Relaxed structures from a DFT study of the reaction H2O(g) → OH* + H* (dissociative adsorption; OH goes to the Si atom and H to the C atom) at two bonded surface atoms (bare Si and bare C) on otherwise H-covered 4H-SiC(11-20)

They can include metastable forms and reference structures, such as a clean host or a free molecule. Learned potentials proposed many of the starting structures, and made any amorphous part.

A slab (C40H32OSi40), relaxed in r2SCAN+rVV10 with the first 32 atoms held:
113
Lattice="10.6518 0 0 0 10.0684 0 0 0 25" pbc="T T F"
H 0.185 2.021 6
H 5.511 2.021 6
H 3.736 4.538 6
H 9.062 4.538 6
H 1.59 7.055 6
H 6.916 7.055 6
H 3.365 9.572 6
H 8.691 9.572 6
H 3.172 2.25 6.335
H 8.498 2.25 6.335
H 1.397 4.767 6.335
H 6.723 4.767 6.335
H 3.929 7.284 6.335
H 9.255 7.284 6.335
H 0.379 9.801 6.335
H 5.704 9.801 6.335
Si 2.663 0 7.217
Si 7.989 0 7.217
C 2.663 1.89 7.217
C 7.989 1.89 7.217
Si 0.888 2.517 7.217
Si 6.213 2.517 7.217
C 0.888 4.407 7.217
C 6.213 4.407 7.217
Si 4.438 5.034 7.217
Si 9.764 5.034 7.217
C 4.438 6.924 7.217
C 9.764 6.924 7.217
Si 0.888 7.551 7.217
Si 6.213 7.551 7.217
C 0.888 9.441 7.217
C 6.213 9.441 7.217
Si 5.318 0.004 8.739
Si 10.641 0.004 8.738
C -0.001 1.895 8.745
C 5.325 1.894 8.743
Si 3.557 2.519 8.739
Si 8.879 2.522 8.74
C 3.552 4.4 8.746
C 8.882 4.402 8.743
Si 1.783 5.038 8.74
Si 7.111 5.037 8.738
C 1.776 6.929 8.744
C 7.102 6.929 8.742
Si 3.547 7.554 8.738
Si 8.87 7.555 8.739
C 3.546 9.436 8.745
C 8.872 9.436 8.745
Si 2.656 0.002 10.275
Si 7.981 0.003 10.279
C 2.663 1.895 10.278
C 7.99 1.894 10.276
Si 0.89 2.52 10.279
Si 6.217 2.527 10.28
C 0.89 4.406 10.277
C 6.23 4.411 10.265
Si 4.456 5.032 10.269
Si 9.764 5.036 10.28
C 4.438 6.926 10.275
C 9.761 6.929 10.276
Si 0.88 7.554 10.276
Si 6.215 7.552 10.282
C 0.881 9.441 10.275
C 6.208 9.439 10.273
Si 5.322 0.007 11.81
Si 10.637 0 11.809
C 5.328 1.887 11.818
C 10.649 1.891 11.821
Si 3.57 2.516 11.805
Si 8.874 2.526 11.813
C 3.54 4.403 11.829
C 8.883 4.401 11.812
Si 1.779 5.043 11.808
C 1.775 6.927 11.816
C 7.103 6.931 11.818
Si 3.544 7.559 11.803
Si 8.865 7.555 11.811
C 3.548 9.435 11.81
C 8.87 9.44 11.819
Si 7.104 5.031 11.853
Si 4.609 5.083 13.194
Si 7.971 0.024 13.34
C 2.64 1.872 13.317
C 7.963 1.893 13.325
Si 0.883 2.517 13.34
Si 6.237 2.609 13.323
C 0.863 4.386 13.32
C 6.224 4.414 13.314
Si 9.746 5.039 13.345
C 4.462 6.914 13.308
C 9.776 6.912 13.321
Si 0.871 7.554 13.333
C 0.902 9.414 13.312
C 6.23 9.424 13.312
Si 2.647 10.061 13.324
Si 6.226 7.559 13.354
H 3.185 2.132 14.231
H 8.477 2.27 14.217
H 1.302 4.799 14.242
H 3.942 7.218 14.224
H 9.265 7.284 14.217
H 0.391 9.764 14.219
H 5.719 9.781 14.216
H 0.21 2.056 14.593
H 5.497 2.124 14.564
H 9.106 4.563 14.599
H 1.569 7.088 14.574
H 6.901 7.13 14.608
H 3.334 9.612 14.572
H 8.661 9.625 14.579
H 2.975 4.022 14.664
O 3.833 4.463 14.807
H 4.47 3.79 15.126

A slab (C40H32OSi40), relaxed in r2SCAN+rVV10 with the first 32 atoms held:
113
Lattice="10.6518 0 0 0 10.0684 0 0 0 25" pbc="T T F"
H 0.185 2.021 6
H 5.511 2.021 6
H 3.736 4.538 6
H 9.062 4.538 6
H 1.59 7.055 6
H 6.916 7.055 6
H 3.365 9.572 6
H 8.691 9.572 6
H 3.172 2.25 6.335
H 8.498 2.25 6.335
H 1.397 4.767 6.335
H 6.723 4.767 6.335
H 3.929 7.284 6.335
H 9.255 7.284 6.335
H 0.379 9.801 6.335
H 5.704 9.801 6.335
Si 2.663 0 7.217
Si 7.989 0 7.217
C 2.663 1.89 7.217
C 7.989 1.89 7.217
Si 0.888 2.517 7.217
Si 6.213 2.517 7.217
C 0.888 4.407 7.217
C 6.213 4.407 7.217
Si 4.438 5.034 7.217
Si 9.764 5.034 7.217
C 4.438 6.924 7.217
C 9.764 6.924 7.217
Si 0.888 7.551 7.217
Si 6.213 7.551 7.217
C 0.888 9.441 7.217
C 6.213 9.441 7.217
Si 5.318 0.005 8.739
Si 10.641 0.004 8.738
C 5.325 1.895 8.743
C 10.65 1.895 8.743
Si 3.556 2.519 8.738
Si 8.879 2.522 8.74
C 3.552 4.4 8.746
C 8.881 4.402 8.744
Si 1.781 5.038 8.74
Si 7.11 5.037 8.74
C 1.776 6.929 8.744
C 7.102 6.929 8.743
Si 3.546 7.556 8.737
Si 8.871 7.555 8.739
C 3.546 9.436 8.745
C 8.872 9.436 8.745
Si 2.656 0.005 10.276
Si 7.983 0.004 10.279
C 2.663 1.897 10.275
C 7.99 1.895 10.275
Si 0.889 2.52 10.278
Si 6.216 2.526 10.281
C 0.888 4.407 10.275
C 6.228 4.412 10.271
Si 4.455 5.033 10.268
Si 9.762 5.036 10.282
C 4.438 6.927 10.273
C 9.761 6.929 10.276
Si 0.88 7.555 10.275
Si 6.216 7.552 10.282
C 0.882 9.44 10.274
C 6.209 9.438 10.273
Si 5.321 0.01 11.807
Si 10.64 0.002 11.81
C 5.326 1.888 11.815
C 10.648 1.89 11.816
Si 3.565 2.513 11.809
Si 8.877 2.526 11.812
C 3.534 4.402 11.828
C 8.881 4.403 11.819
Si 1.772 5.041 11.809
C 1.776 6.928 11.815
C 7.105 6.927 11.821
Si 3.541 7.567 11.794
Si 8.868 7.556 11.812
C 3.547 9.44 11.813
C 8.873 9.439 11.82
Si 7.101 5.026 11.863
Si 4.599 5.084 13.174
Si 2.655 0.011 13.333
Si 7.974 0.028 13.338
C 2.644 1.882 13.317
C 7.966 1.895 13.32
Si 0.892 2.522 13.332
Si 6.228 2.592 13.333
C 0.859 4.386 13.312
C 6.209 4.406 13.328
Si 9.753 5.04 13.35
C 4.462 6.92 13.298
C 9.78 6.916 13.325
Si 0.874 7.558 13.329
Si 6.228 7.566 13.348
C 0.91 9.417 13.316
C 6.232 9.427 13.31
H 3.157 2.242 14.215
H 8.477 2.271 14.213
H 1.358 4.734 14.225
H 3.94 7.263 14.199
H 9.267 7.293 14.218
H 0.393 9.768 14.219
H 5.72 9.785 14.213
H 0.209 2.059 14.58
H 5.523 2.074 14.56
H 9.102 4.574 14.603
H 1.58 7.083 14.574
H 6.888 7.133 14.612
H 3.341 9.612 14.577
H 8.659 9.627 14.581
O 3.886 4.562 14.894
H 4.735 4.377 15.346
H 3.434 5.283 15.357

A slab (C40H32OSi40), relaxed in r2SCAN+rVV10 with the first 32 atoms held:
113
Lattice="10.6518 0 0 0 10.0684 0 0 0 25" pbc="T T F"
H 0.185 2.021 6
H 5.511 2.021 6
H 3.736 4.538 6
H 9.062 4.538 6
H 1.59 7.055 6
H 6.916 7.055 6
H 3.365 9.572 6
H 8.691 9.572 6
H 3.172 2.25 6.335
H 8.498 2.25 6.335
H 1.397 4.767 6.335
H 6.723 4.767 6.335
H 3.929 7.284 6.335
H 9.255 7.284 6.335
H 0.379 9.801 6.335
H 5.704 9.801 6.335
Si 2.663 0 7.217
Si 7.989 0 7.217
C 2.663 1.89 7.217
C 7.989 1.89 7.217
Si 0.888 2.517 7.217
Si 6.213 2.517 7.217
C 0.888 4.407 7.217
C 6.213 4.407 7.217
Si 4.438 5.034 7.217
Si 9.764 5.034 7.217
C 4.438 6.924 7.217
C 9.764 6.924 7.217
Si 0.888 7.551 7.217
Si 6.213 7.551 7.217
C 0.888 9.441 7.217
C 6.213 9.441 7.217
Si 5.318 0.005 8.739
Si 10.641 0.005 8.738
C -0.001 1.896 8.745
C 5.325 1.895 8.742
Si 3.557 2.519 8.738
Si 8.879 2.522 8.74
C 3.551 4.4 8.746
C 8.882 4.402 8.742
Si 1.782 5.038 8.741
Si 7.109 5.037 8.739
C 1.776 6.929 8.745
C 7.102 6.929 8.742
Si 3.547 7.555 8.738
Si 8.87 7.555 8.738
C 3.546 9.436 8.745
C 8.872 9.436 8.745
Si 2.657 0.003 10.276
Si 7.981 0.004 10.278
C 2.664 1.896 10.276
C 7.99 1.894 10.274
Si 0.891 2.519 10.28
Si 6.215 2.526 10.282
C 0.888 4.407 10.281
C 6.227 4.411 10.267
Si 4.454 5.032 10.268
Si 9.76 5.037 10.279
C 4.438 6.926 10.273
C 9.762 6.93 10.275
Si 0.88 7.555 10.275
Si 6.216 7.553 10.282
C 0.882 9.441 10.275
C 6.208 9.439 10.273
Si 5.323 0.011 11.809
Si 10.639 0.002 11.809
C 5.327 1.889 11.817
C 10.65 1.894 11.82
Si 3.568 2.513 11.807
Si 8.873 2.524 11.812
C 3.537 4.403 11.828
C 8.874 4.4 11.808
Si 1.779 5.047 11.809
C 1.777 6.93 11.818
C 7.105 6.928 11.818
Si 3.547 7.563 11.8
Si 8.866 7.557 11.808
C 3.549 9.437 11.813
C 8.872 9.44 11.818
Si 7.093 5.027 11.86
Si 4.609 5.073 13.19
Si 2.654 0.005 13.331
Si 7.973 0.029 13.338
C 2.644 1.878 13.319
C 7.969 1.895 13.319
Si 0.889 2.512 13.342
Si 6.229 2.596 13.345
C 0.85 4.387 13.321
C 6.218 4.407 13.327
Si 9.729 5.039 13.335
C 4.47 6.915 13.302
C 9.777 6.913 13.32
Si 0.869 7.559 13.328
Si 6.232 7.565 13.348
C 0.907 9.417 13.316
C 6.234 9.427 13.31
H 3.182 2.205 14.214
H 8.478 2.27 14.214
H 3.945 7.247 14.206
H 9.262 7.287 14.214
H 0.391 9.767 14.22
H 5.723 9.785 14.214
H 1.198 4.817 14.276
H 0.209 2.058 14.594
H 5.528 2.062 14.56
H 2.694 4.528 14.586
H 9.1 4.566 14.596
H 1.57 7.082 14.572
H 6.901 7.136 14.608
H 3.337 9.611 14.577
H 8.662 9.625 14.578
O 3.665 4.519 14.736
H 3.88 5.041 15.522
